Zr2AgAuHg4 (Amm2)

Zr2AgAuHg4 was modelled from ZrAuZn2 (Cmcm; itself a constructed crystal) by replacing 50% of the Au by Ag in an ordered pattern, then replacing Zn by Hg.

Method
r2SCAN: meta-GGA DFT (our DFT code), gave the structure
HSE06: hybrid DFT (our DFT code), relaxed for itself
PBEsol: plane-wave DFT (our DFT code), relaxed for itself
MACE-MPA-0: machine-learned potential, relaxed for itself

Computing times, on virtual CPUs of a shared AMD EPYC server
Method | k-points | One run
r2SCAN (our DFT code) | 9×8×8 | 2.6 min on 1 CPU
r2SCAN (VASP) | 9×8×8 | not given
PBEsol (our DFT code) | 9×8×8 | 2.6 min on 1 CPU
r2SCAN+SOC (our DFT code) | 9×8×8 | 3.1 min on 4 CPUs
HSE06 (our DFT code) | 7×7×7 | 76 s on 12 CPUs
MACE-MPA-0 | n/a | under 1 s on 1 CPU
One run is the wall time to compute the 8-atom cell from scratch, at fixed geometry with those k-points, plus any analysis of its bands, orbitals and charges, which differs between methods.

HSE06 tends to make a metal's bands too wide and its moments too large, so a GGA is often nearer to measurement. The density of states is a broadened average over interpolated bands, and can be 20% or more from the value at the Fermi level itself.

Structure
{"space_group": "Amm2 (No. 38)", "abc_angstrom": [4.753, 6.314, 10.812], "angles": [90, 90, 90], "sites": [["Hg", "4d", 0, 0.2403, 0.4146], ["Hg", "4e", 0.5, 0.251, 0.0845], ["Zr", "2a", 0, 0, 0.1643], ["Zr", "2b", 0.5, 0, 0.8272], ["Au", "2a", 0, 0, 0.6791], ["Ag", "2b", 0.5, 0, 0.3312]]}

Properties
Property | r2SCAN | HSE06 | PBEsol | MACE-MPA-0
Formation energy (eV/atom) | −0.166 | −0.179 | −0.235 | −0.131
Volume per atom (Å³) | 20.28 | 20.27 | 19.66 | 20.91
Bulk modulus (GPa) | n/a | n/a | n/a | 92
Density of states at E_F (states/eV per atom) | 0.54 | 0.44 | 0.56 | n/a

It has no band gap in r2SCAN. It has none in HSE06 either.

Stability
At 0 K, MACE-MPA-0 finds a vibration that is very soft or unstable.